Relaxed structures from a DFT study of an O vacancy near the interface of amorphous Al2O3 on amorphous InGaZnO4

They can include metastable forms and reference structures, such as a clean host or a free molecule. Learned potentials proposed many of the starting structures, and made any amorphous part.

A reaction's end (Al52Ga20HIn20O157Zn20, charge +1), relaxed in r2SCAN:
270
Lattice="11 0 0 0 11 0 0 0 25.6374" pbc="T T T"
O 7.571 9.484 0.216
O 0.279 9.921 0.241
Ga 8.299 3.762 0.31
In 2.575 3.952 0.489
Zn 6.96 0.26 0.681
Zn 3.555 0.537 0.676
O 5.704 7.194 0.665
In 9.407 9.09 1.04
Ga 5.692 5.306 1.073
O 8.965 5.334 1.11
In 3.575 7.513 1.077
O 1.389 7.722 1.142
O 5.849 3.234 1.171
In 10.944 6.15 1.176
O 3.838 5.386 1.322
O 3.092 2.204 1.641
O 9.085 2.667 1.603
Zn 10.987 2.902 1.634
O 3.332 9.819 1.601
O 0.415 0.979 1.738
Zn 1.455 9.643 1.847
O 0.925 4.478 2.19
O 5.814 0.284 2.353
O 8.773 10.622 2.429
O 9.627 7.56 2.542
Ga 5.771 2.119 2.563
O 6.382 5.561 2.868
Zn 8.436 5.829 2.962
Ga 10.347 0.314 3.057
O 4.272 7.702 3.097
Ga 2.828 2.025 3.431
Zn 8.82 2.9 3.488
O 0.377 9.744 3.501
In 4.247 9.882 3.495
O 1.013 6.722 3.732
O 7.136 2.097 3.817
O 4.578 2.689 3.89
Zn 4.967 4.697 3.956
Ga 1.324 4.881 3.977
Ga 10.706 8.003 3.985
In 7.342 10.912 4.093
O 2.893 0.371 4.179
O 9.339 4.549 4.275
Zn 2.836 7.134 4.262
In 6.001 7.32 4.295
O 1.636 3.015 4.372
O 10.09 1.483 4.458
O 5.99 9.389 4.484
O 3.191 5.205 4.565
O 7.906 6.895 4.984
Zn 1.571 10.214 5.041
O 2.916 8.842 5.135
O 8.745 10.031 5.409
Ga 5.724 2.425 5.482
O 6.151 4.241 5.527
Zn 0.097 2.962 5.628
O 10.633 8.133 5.796
O 6.605 0.9 5.938
O 0.839 4.895 5.918
In 8.23 4.992 5.959
O 5.058 6.838 6.154
In 9.721 0.54 6.396
In 2.796 4.029 6.357
O 4.158 2.319 6.588
In 8.623 8.229 6.563
Zn 0.254 6.521 6.732
O 0.763 10.748 6.736
In 3.84 8.295 6.928
O 9.73 2.611 7.029
Zn 2.754 0.922 7.076
O 1.497 2.49 7.152
O 4.111 10.403 7.316
Zn 5.611 5.392 7.396
O 9.363 6.298 7.381
O 1.713 7.668 7.622
In 6.309 10.822 7.651
O 7.392 4.422 7.805
O 7.028 8.822 7.797
Ga 0.785 9.272 7.87
O 3.965 4.497 8.027
O 8.428 0.407 8.073
In 8.06 2.538 8.492
Ga 4.402 2.702 8.548
O 6.063 1.848 8.671
In 0.244 3.071 8.713
O 10.102 9.045 8.656
Zn 8.493 5.523 9.024
O 4.135 8.332 9.034
O 3.281 1.175 9.131
Ga 3.833 10.234 9.236
O 5.911 6.105 9.317
O 1.895 9.803 9.337
O 9.431 3.801 9.609
Zn 2.262 7.605 9.589
In 6.243 8.161 9.632
O 5.675 10.361 9.797
O 10.809 1.285 9.855
In 9.316 10.805 9.863
Zn 1.57 0.537 10.11
O 1.604 3.849 10.069
O 8.32 7.067 10.227
Ga 9.995 7.88 10.177
O 4.517 3.393 10.362
Ga 4.692 5.246 10.388
O 0.514 6.932 10.397
Zn 6.121 1.231 10.591
O 8.082 1.418 10.561
O 3.227 6.408 10.782
Ga 2.872 2.961 11.179
O 9.765 9.37 11.315
In 9.585 2.536 11.443
In 1.296 5.377 11.627
O 2.141 1.372 11.714
O 3.452 9.344 11.841
Zn 7.379 6.457 11.943
Ga 4.257 7.432 12.044
O 5.954 8.342 11.97
O 5.432 5.793 12.098
O 5.276 1.211 12.264
O 10.699 3.984 12.313
H 9.255 4.793 12.287
O 8.261 4.746 12.401
O 2.867 4.215 12.495
Zn 4.995 10.352 12.463
O 10.177 1.089 12.876
Ga 1.024 1.201 13.15
Ga 9.822 8.96 13.123
O 8.339 7.755 13.259
Ga 2.341 9.108 13.336
O 0.568 8.292 13.431
Zn 4.5 4.49 13.465
O 3.235 7.365 13.529
Ga 5.708 2.384 13.648
O 0.795 5.633 13.699
Ga 6.731 8.445 13.81
O 7.63 2.386 13.88
O 1.595 10.713 13.975
Al 0.165 4.06 14.102
Al 8.009 4.102 14.059
O 6.254 10.175 14.052
O 1.095 2.585 14.285
O 9.505 9.968 14.607
Al 0.708 7.02 14.686
In 9.222 1.108 14.802
O 9.553 3.893 14.858
O 7.419 5.51 14.993
O 3.197 9.236 15.125
O 5.759 7.605 15.236
O 5.295 1.504 15.347
O 4.15 5.673 15.297
Al 3.681 7.503 15.328
O 10.213 7.223 15.59
Al 6.151 10.986 15.62
Al 2.021 10.407 15.724
O 2.018 6.815 15.814
O 3.085 3.411 15.866
Al 5.816 5.737 15.858
Al 8.633 6.489 16.033
Al 1.429 2.53 16.078
O 0.708 4.284 16.098
Al 2.487 5.066 16.091
Al 9.856 8.975 16.052
O 7.795 0.329 16.205
O 2.26 1.007 16.321
O 8.2 8.252 16.328
O 10.551 1.9 16.397
Al 4.593 2.748 16.437
O 0.502 9.633 16.381
Al 9.864 3.587 16.686
O 5.774 4.096 16.711
O 5.547 9.787 16.78
Al 6.535 8.261 16.932
O 8.106 2.798 17.221
O 8.932 5.142 17.164
O 6.692 6.404 17.344
O 4.021 7.658 17.307
Al 7.301 4.302 17.602
O 2.739 10.154 17.678
Al 7.9 1.148 17.774
Al 4.218 9.32 17.842
O 2.56 5.215 17.87
O 4.301 1.944 17.958
O 1.537 2.586 18.072
Al 0.99 9.577 18.103
Al 2.636 1.063 18.164
Al 2.762 6.886 18.334
O 10.32 3.51 18.503
Al 1.182 4.319 18.642
O 1.395 7.947 18.582
O 10.199 9.093 18.569
O 6.495 0.542 18.66
O 9.342 0.807 18.735
Al 10.9 1.798 18.685
O 6.769 8.515 18.706
O 0.889 0.212 18.836
O 0.123 5.745 18.874
Al 7.219 6.794 19.138
Al 9.465 5.045 19.224
O 7.476 4.733 19.311
O 8.954 6.83 19.327
Al 10.709 7.433 19.279
Al 5.124 1.513 19.493
O 4.566 9.351 19.629
Al 9.486 10.303 19.662
Al 6.392 9.976 19.8
O 3.336 0.881 19.903
O 3.473 6.749 19.955
O 5.964 6.391 20.333
O 1.883 4.254 20.352
O 0.452 1.921 20.466
O 5.999 2.804 20.463
O 8.001 10.192 20.521
Al 0.989 0.202 20.731
Al 4.857 7.765 20.743
Al 6.163 4.627 20.783
O 5.573 0.352 20.892
O 9.782 4.708 20.949
O 2.069 9.754 20.85
O 0.113 7.47 21.008
Al 3.763 10.46 20.962
Al 2.962 5.483 21.064
O 10.454 10.378 21.088
Al 1.309 3.01 21.488
O 6.218 8.777 21.455
O 4.39 4.579 21.634
Al 6.607 1.661 21.828
Al 0.07 5.783 21.826
Al 1.669 8.175 21.777
O 3.63 8.264 22.008
Al 7.598 9.621 22.146
O 1.842 6.29 22.168
O 8.273 2.346 22.257
O 7.195 4.864 22.297
Al 8.876 4.199 22.395
O 1.012 0.472 22.543
O 2.703 2.463 22.503
O 0.453 3.991 22.648
O 3.874 10.937 22.77
Al 4.153 3.378 22.918
Al 10.615 10.246 22.878
O 6.993 0.106 23.018
O 9.068 9.083 22.998
O 5.618 2.404 23.133
O 9.793 5.941 23.099
Al 2.48 0.863 23.314
O 0.771 8.86 23.279
O 5.029 6.444 23.607
Al 4.148 7.914 23.637
Al 6.584 5.764 23.707
Al 9.284 7.465 23.766
Al 5.356 10.833 23.753
Al 8.711 1.728 23.878
O 10.007 0.54 24.193
O 9.319 3.549 24.212
O 7.584 7.168 24.196
Al 0.102 3.952 24.339
O 5.362 9.126 24.254
O 4.065 3.486 24.686
O 2.831 8.05 24.772
O 2.153 0.542 24.973
Al 5.718 2.65 25.022
Al 1.048 8.398 25.016
O 6.699 4.615 25.097
O 5.204 0.816 25.24
O 7.508 1.959 25.185
O 0.995 5.165 25.227
O 10.27 7.666 25.235
Al 6.558 8.223 25.203
O 0.596 2.591 25.347
Al 0.448 0.754 25.502

A reaction's end (Al52Ga20HIn20O157Zn20, charge +1), relaxed in r2SCAN:
270
Lattice="11 0 0 0 11 0 0 0 25.6374" pbc="T T T"
O 7.576 9.48 0.225
O 0.286 9.916 0.233
Ga 8.3 3.753 0.307
In 2.575 3.951 0.486
O 5.699 7.181 0.643
Zn 6.96 0.257 0.688
Zn 3.559 0.543 0.685
In 9.415 9.093 1.045
Ga 5.693 5.299 1.069
O 8.962 5.332 1.088
In 3.578 7.512 1.082
O 1.393 7.719 1.141
O 5.853 3.236 1.17
In 10.945 6.145 1.172
O 3.839 5.383 1.323
O 3.092 2.21 1.643
O 9.09 2.667 1.604
Zn 10.993 2.899 1.635
O 3.339 9.819 1.603
O 0.413 0.974 1.736
Zn 1.462 9.647 1.84
O 0.925 4.482 2.185
O 5.819 0.291 2.356
O 8.78 10.616 2.443
O 9.633 7.552 2.536
Ga 5.782 2.126 2.566
O 6.388 5.568 2.86
Zn 8.437 5.824 2.94
Ga 10.354 0.316 3.068
O 4.287 7.707 3.093
Ga 2.834 2.035 3.435
Zn 8.839 2.897 3.495
O 0.384 9.741 3.492
In 4.258 9.892 3.495
O 1.031 6.728 3.723
O 7.148 2.106 3.815
O 4.585 2.698 3.887
Zn 4.969 4.709 3.953
Ga 1.33 4.886 3.973
Ga 10.716 7.997 3.975
In 7.354 10.929 4.109
O 2.9 0.379 4.18
O 9.345 4.566 4.256
Zn 2.852 7.137 4.264
In 6.017 7.332 4.289
O 1.63 3.023 4.361
O 10.096 1.482 4.47
O 6.004 9.401 4.484
O 3.196 5.21 4.571
O 7.916 6.916 4.988
Zn 1.578 10.209 5.031
O 2.934 8.85 5.126
O 8.744 10.063 5.449
Ga 5.719 2.445 5.486
O 6.159 4.256 5.516
Zn 0.111 2.965 5.637
O 10.641 8.148 5.781
O 6.599 0.92 5.939
O 0.84 4.914 5.91
In 8.248 5.011 5.944
O 5.065 6.851 6.143
In 9.743 0.554 6.439
In 2.788 4.063 6.381
O 4.149 2.351 6.586
In 8.638 8.25 6.568
Zn 0.267 6.545 6.724
O 0.792 10.762 6.727
In 3.86 8.313 6.922
O 9.723 2.632 7.018
Zn 2.744 0.949 7.062
O 1.492 2.514 7.147
O 4.128 10.424 7.295
Zn 5.63 5.41 7.377
O 9.376 6.325 7.378
O 1.726 7.697 7.606
In 6.334 10.837 7.65
O 7.4 4.449 7.782
O 7.035 8.835 7.805
Ga 0.792 9.303 7.878
O 3.988 4.528 8.039
O 8.422 0.43 8.111
In 8.063 2.564 8.467
Ga 4.399 2.728 8.543
O 6.062 1.885 8.644
O 10.102 9.081 8.643
In 0.236 3.049 8.748
Zn 8.502 5.545 9.002
O 4.175 8.353 9.036
O 3.3 1.194 9.126
Ga 3.854 10.258 9.197
O 5.931 6.117 9.306
O 1.934 9.792 9.335
O 9.419 3.832 9.591
Zn 2.266 7.635 9.559
In 6.283 8.166 9.643
O 10.89 1.197 9.671
O 5.67 10.403 9.812
O 1.695 3.902 9.944
In 9.331 10.903 9.936
Zn 1.606 0.529 10.117
Ga 9.976 7.918 10.139
O 8.317 7.071 10.238
O 4.532 3.408 10.381
Ga 4.692 5.27 10.354
O 0.499 6.968 10.361
Zn 6.099 1.281 10.547
O 8.057 1.494 10.576
O 3.219 6.434 10.753
Ga 2.85 2.985 11.141
O 9.75 9.385 11.315
In 1.239 5.371 11.514
In 9.243 2.865 11.575
O 2.143 1.398 11.719
Zn 7.494 6.265 11.943
O 5.91 8.462 11.945
O 3.39 9.353 11.865
Ga 4.231 7.534 11.962
O 10.963 3.747 12.14
O 5.423 5.879 12.066
O 5.273 1.21 12.252
O 8.098 4.493 12.368
Zn 5.024 10.329 12.388
O 2.796 4.237 12.462
O 10.076 1.224 12.87
Ga 0.936 1.276 13.096
Ga 9.793 8.908 13.1
O 8.304 7.704 13.221
Ga 2.268 9.128 13.328
Zn 4.138 5.085 13.44
O 0.556 8.255 13.418
O 3.308 7.283 13.514
O 0.71 5.6 13.637
Ga 5.809 2.167 13.69
H 5.303 3.684 13.716
Ga 6.702 8.426 13.763
Al 0.148 3.987 13.88
O 1.496 10.751 13.94
O 7.629 2.378 14.008
Al 8.061 4.108 14.061
O 6.253 10.174 14.057
O 1.107 2.606 14.325
O 9.49 9.926 14.576
Al 0.672 6.962 14.656
In 9.249 1.064 14.823
O 9.632 3.914 14.818
O 7.421 5.498 14.982
O 3.104 9.218 15.078
O 5.754 7.599 15.224
O 4.155 5.675 15.348
Al 3.658 7.511 15.338
O 5.281 1.47 15.365
O 10.201 7.203 15.578
Al 6.16 10.944 15.645
Al 1.954 10.427 15.684
O 1.999 6.761 15.761
O 3.085 3.411 15.875
Al 5.836 5.733 15.87
Al 8.627 6.47 16.038
Al 9.843 8.955 16.036
Al 1.42 2.517 16.109
O 7.806 0.276 16.219
Al 2.468 5.048 16.158
O 2.268 0.997 16.32
O 8.198 8.233 16.328
O 10.553 1.88 16.379
O 0.731 4.261 16.364
O 0.469 9.642 16.384
Al 4.58 2.736 16.46
Al 9.91 3.582 16.68
O 5.789 4.07 16.682
O 5.523 9.76 16.779
Al 6.536 8.25 16.931
O 8.919 5.104 17.143
O 8.11 2.749 17.201
O 6.684 6.401 17.339
O 3.987 7.661 17.291
Al 7.314 4.242 17.596
O 2.727 10.137 17.68
Al 7.908 1.113 17.784
O 2.616 5.219 17.913
Al 4.206 9.311 17.863
O 4.3 1.921 17.968
O 1.538 2.532 18.112
Al 0.98 9.559 18.105
Al 2.63 1.026 18.181
Al 2.774 6.886 18.372
O 10.29 3.47 18.524
Al 1.156 4.308 18.55
O 1.389 7.925 18.568
O 10.196 9.066 18.58
O 6.491 0.512 18.655
O 9.345 0.78 18.749
Al 10.899 1.779 18.737
O 6.77 8.499 18.703
O 0.102 5.726 18.841
O 0.88 0.183 18.859
Al 7.214 6.773 19.134
Al 9.461 5.014 19.233
O 7.468 4.702 19.298
O 8.945 6.8 19.323
Al 10.702 7.405 19.274
Al 5.122 1.478 19.505
O 4.57 9.324 19.637
Al 9.491 10.275 19.675
Al 6.395 9.951 19.81
O 3.347 0.838 19.911
O 3.477 6.754 19.984
O 1.851 4.257 20.323
O 5.962 6.367 20.325
O 0.444 1.89 20.502
O 6 2.778 20.46
O 8.003 10.172 20.527
Al 0.986 0.172 20.753
Al 6.157 4.601 20.778
Al 4.87 7.742 20.77
O 2.059 9.723 20.847
O 5.584 0.324 20.899
O 9.78 4.691 20.956
O 0.118 7.438 20.999
Al 3.758 10.412 20.984
Al 2.95 5.457 21.051
O 10.45 10.353 21.106
Al 1.31 3.015 21.471
O 6.233 8.751 21.459
O 4.381 4.552 21.615
Al 6.61 1.641 21.831
Al 0.077 5.761 21.832
Al 1.666 8.152 21.78
O 3.641 8.295 22.013
O 1.856 6.28 22.171
Al 7.603 9.607 22.156
O 8.271 2.333 22.255
O 7.19 4.85 22.29
Al 8.869 4.185 22.398
O 2.697 2.45 22.49
O 1.02 0.428 22.561
O 0.47 3.991 22.647
O 3.878 10.933 22.779
Al 4.149 3.361 22.911
Al 10.615 10.224 22.894
O 7 0.095 23.026
O 9.069 9.069 23.011
O 5.615 2.389 23.13
O 9.797 5.928 23.103
Al 2.482 0.858 23.32
O 0.765 8.826 23.28
O 5.03 6.444 23.559
Al 4.154 7.917 23.64
Al 6.58 5.758 23.697
Al 9.287 7.45 23.774
Al 5.359 10.833 23.761
Al 8.712 1.717 23.877
O 10.007 0.531 24.197
O 9.321 3.539 24.203
O 7.584 7.158 24.195
Al 0.103 3.951 24.335
O 5.371 9.124 24.256
O 4.062 3.48 24.678
O 2.838 8.046 24.773
O 2.159 0.549 24.982
Al 5.72 2.652 25.019
Al 1.052 8.385 25.019
O 6.691 4.604 25.082
O 5.208 0.817 25.245
O 7.51 1.957 25.185
O 0.998 5.164 25.221
O 10.27 7.66 25.243
Al 6.568 8.22 25.204
O 0.594 2.589 25.344
Al 0.451 0.753 25.502

A reaction's end (Al52Ga20HIn20O157Zn20, charge +1), relaxed in r2SCAN:
270
Lattice="11 0 0 0 11 0 0 0 25.6374" pbc="T T T"
O 7.579 9.487 0.226
O 0.29 9.923 0.227
Ga 8.295 3.757 0.311
In 2.571 3.956 0.492
O 5.696 7.18 0.63
Zn 6.976 0.268 0.698
Zn 3.571 0.551 0.699
In 9.419 9.097 1.049
Ga 5.691 5.302 1.075
O 8.96 5.335 1.087
In 3.579 7.517 1.073
O 1.398 7.725 1.133
O 5.866 3.244 1.174
In 10.946 6.15 1.183
O 3.837 5.39 1.317
O 3.101 2.22 1.645
O 9.088 2.667 1.601
Zn 10.99 2.903 1.638
O 3.349 9.815 1.592
O 0.416 0.979 1.735
Zn 1.471 9.654 1.835
O 0.928 4.48 2.185
O 5.822 0.293 2.352
O 8.784 10.624 2.434
O 9.641 7.553 2.535
Ga 5.79 2.128 2.568
O 6.389 5.569 2.86
Zn 8.439 5.826 2.946
Ga 10.361 0.313 3.067
O 4.295 7.704 3.086
Ga 2.842 2.033 3.436
Zn 8.846 2.893 3.497
O 0.392 9.739 3.486
In 4.266 9.885 3.489
O 1.037 6.724 3.711
O 7.158 2.098 3.814
O 4.593 2.692 3.89
Zn 4.981 4.704 3.964
Ga 1.336 4.883 3.975
Ga 10.725 7.996 3.974
In 7.362 10.925 4.109
O 2.901 0.369 4.158
O 9.355 4.563 4.249
Zn 2.86 7.132 4.256
In 6.022 7.328 4.291
O 1.636 3.019 4.359
O 10.105 1.479 4.464
O 6.012 9.395 4.476
O 3.204 5.206 4.566
O 7.926 6.909 4.976
Zn 1.589 10.204 5.029
O 2.945 8.844 5.12
O 8.764 10.05 5.429
Ga 5.725 2.432 5.49
O 6.172 4.241 5.513
Zn 0.121 2.96 5.638
O 10.656 8.143 5.779
O 6.604 0.904 5.936
O 0.851 4.909 5.908
In 8.255 5.004 5.938
O 5.076 6.839 6.144
In 9.759 0.541 6.428
In 2.8 4.053 6.377
O 4.155 2.333 6.583
In 8.651 8.242 6.564
Zn 0.283 6.54 6.727
O 0.807 10.753 6.726
In 3.867 8.305 6.919
O 9.733 2.618 7.007
Zn 2.754 0.933 7.081
O 1.504 2.505 7.145
O 4.137 10.411 7.306
Zn 5.64 5.406 7.392
O 9.388 6.317 7.364
O 1.742 7.686 7.607
In 6.342 10.819 7.651
O 7.409 4.444 7.777
O 7.044 8.813 7.798
Ga 0.811 9.291 7.879
O 4.003 4.513 8.026
O 8.436 0.41 8.09
In 8.074 2.552 8.447
Ga 4.412 2.715 8.541
O 6.074 1.866 8.635
O 10.119 9.068 8.636
In 0.263 3.05 8.748
Zn 8.518 5.543 8.989
O 4.186 8.333 9.024
O 3.314 1.178 9.133
Ga 3.872 10.237 9.22
O 5.948 6.093 9.332
O 1.946 9.783 9.339
O 9.442 3.836 9.556
Zn 2.299 7.637 9.575
In 6.285 8.149 9.644
O 10.905 1.2 9.677
O 5.699 10.376 9.809
O 1.729 3.902 9.938
In 9.346 10.894 9.914
Zn 1.621 0.52 10.118
Ga 10.004 7.906 10.137
O 8.343 7.06 10.229
O 4.549 3.385 10.373
Ga 4.718 5.243 10.392
O 0.534 6.97 10.369
Zn 6.12 1.28 10.548
O 8.083 1.501 10.535
O 3.252 6.422 10.765
Ga 2.861 2.978 11.145
O 9.759 9.384 11.3
In 9.275 2.874 11.519
In 1.323 5.385 11.525
O 2.142 1.394 11.725
O 3.449 9.361 11.836
Zn 7.507 6.244 11.913
O 5.934 8.382 11.948
Ga 4.261 7.435 12.04
O 10.997 3.752 12.094
O 5.446 5.813 12.113
O 5.355 1.18 12.258
O 8.136 4.476 12.343
Zn 5.082 10.314 12.371
O 2.871 4.237 12.466
O 10.059 1.244 12.846
Ga 0.917 1.285 13.08
Ga 9.819 8.907 13.08
O 8.361 7.669 13.22
Ga 2.323 9.152 13.3
Zn 4.498 4.484 13.437
O 0.583 8.288 13.397
O 3.236 7.385 13.528
Ga 5.683 2.382 13.623
O 0.714 5.604 13.623
Ga 6.749 8.38 13.736
Al 0.117 4.003 13.823
O 1.495 10.761 13.931
Al 8.047 4.108 14.036
O 6.333 10.12 14.025
O 7.556 2.408 14.101
O 1.05 2.62 14.32
O 9.484 9.944 14.546
Al 0.728 6.984 14.613
In 9.191 1.087 14.775
O 9.63 3.957 14.808
O 7.46 5.541 14.943
O 3.11 9.245 15.123
O 5.772 7.599 15.216
O 5.218 1.358 15.294
O 4.171 5.663 15.32
Al 3.651 7.502 15.318
O 10.255 7.253 15.538
Al 6.2 10.907 15.583
Al 1.929 10.422 15.663
O 3.008 3.389 15.844
Al 5.856 5.78 15.789
O 2.007 6.752 15.768
Al 8.707 6.477 15.947
Al 9.837 8.98 15.995
Al 1.299 2.537 16.106
H 6.086 3.302 16.088
Al 2.549 5.053 16.13
O 7.807 0.301 16.222
O 2.369 1.046 16.188
Al 3.92 2.002 16.258
O 8.213 8.205 16.326
O 10.523 1.886 16.352
O 0.437 9.716 16.404
O 0.706 4.266 16.455
O 5.908 4.089 16.624
Al 9.886 3.601 16.68
O 5.541 9.762 16.763
Al 6.538 8.233 16.929
O 8.953 5.162 17.123
O 8.102 2.807 17.212
O 3.974 7.692 17.279
O 6.633 6.36 17.36
Al 7.378 4.357 17.619
O 2.692 10.202 17.691
Al 7.896 1.154 17.78
Al 4.186 9.348 17.822
O 2.638 5.22 17.895
O 4.197 1.744 17.958
O 1.502 2.477 18.101
Al 0.947 9.567 18.124
Al 2.771 6.895 18.349
Al 2.546 0.98 18.386
O 10.269 3.482 18.54
Al 1.149 4.325 18.484
O 1.382 7.934 18.55
O 10.197 9.084 18.624
O 6.489 0.538 18.655
O 6.777 8.501 18.696
O 9.329 0.804 18.761
Al 10.86 1.806 18.804
O 0.855 0.189 18.905
O 0.113 5.737 18.867
Al 7.219 6.788 19.146
O 7.501 4.72 19.329
Al 9.482 5.03 19.28
O 8.949 6.809 19.35
Al 10.7 7.416 19.288
Al 5.107 1.466 19.505
O 4.555 9.35 19.606
Al 9.479 10.298 19.696
Al 6.384 9.96 19.797
O 3.286 0.853 20.042
O 3.471 6.77 19.969
O 1.866 4.246 20.289
O 5.954 6.367 20.318
O 5.976 2.784 20.441
O 0.437 1.901 20.541
O 7.986 10.187 20.527
Al 4.865 7.749 20.745
Al 0.976 0.178 20.811
Al 6.144 4.607 20.784
O 5.568 0.324 20.893
O 2.025 9.712 20.85
O 9.793 4.686 20.987
Al 2.947 5.46 21.022
O 0.104 7.444 21.014
Al 3.742 10.367 21.036
O 10.422 10.389 21.139
O 6.226 8.755 21.434
Al 1.327 3.043 21.474
O 4.374 4.557 21.608
Al 6.595 1.644 21.826
Al 1.645 8.156 21.783
Al 0.081 5.771 21.855
O 3.656 8.353 21.991
O 1.871 6.298 22.151
Al 7.588 9.612 22.152
O 8.257 2.34 22.25
O 7.179 4.859 22.291
Al 8.852 4.192 22.41
O 2.693 2.461 22.505
O 1.024 0.416 22.602
O 0.512 4.028 22.657
O 3.876 10.939 22.807
Al 4.144 3.375 22.915
Al 10.596 10.226 22.923
O 6.988 0.102 23.018
O 9.05 9.073 23.017
O 5.609 2.4 23.125
O 9.796 5.936 23.117
Al 2.487 0.875 23.342
O 0.746 8.82 23.284
O 5.021 6.461 23.523
Al 4.156 7.939 23.624
Al 6.566 5.77 23.697
Al 9.28 7.457 23.784
Al 5.361 10.845 23.778
Al 8.709 1.727 23.872
O 9.995 0.536 24.205
O 9.325 3.544 24.189
O 7.576 7.162 24.196
Al 0.106 3.965 24.337
O 5.379 9.131 24.253
O 4.064 3.493 24.682
O 2.838 8.055 24.756
O 2.167 0.569 25.002
Al 5.722 2.667 25.02
Al 1.051 8.387 25.021
O 6.683 4.609 25.075
O 7.511 1.97 25.18
O 0.996 5.177 25.227
Al 6.57 8.229 25.208
O 5.216 0.832 25.254
O 0.589 2.599 25.342
O 10.264 7.667 25.25
Al 0.453 0.762 25.508
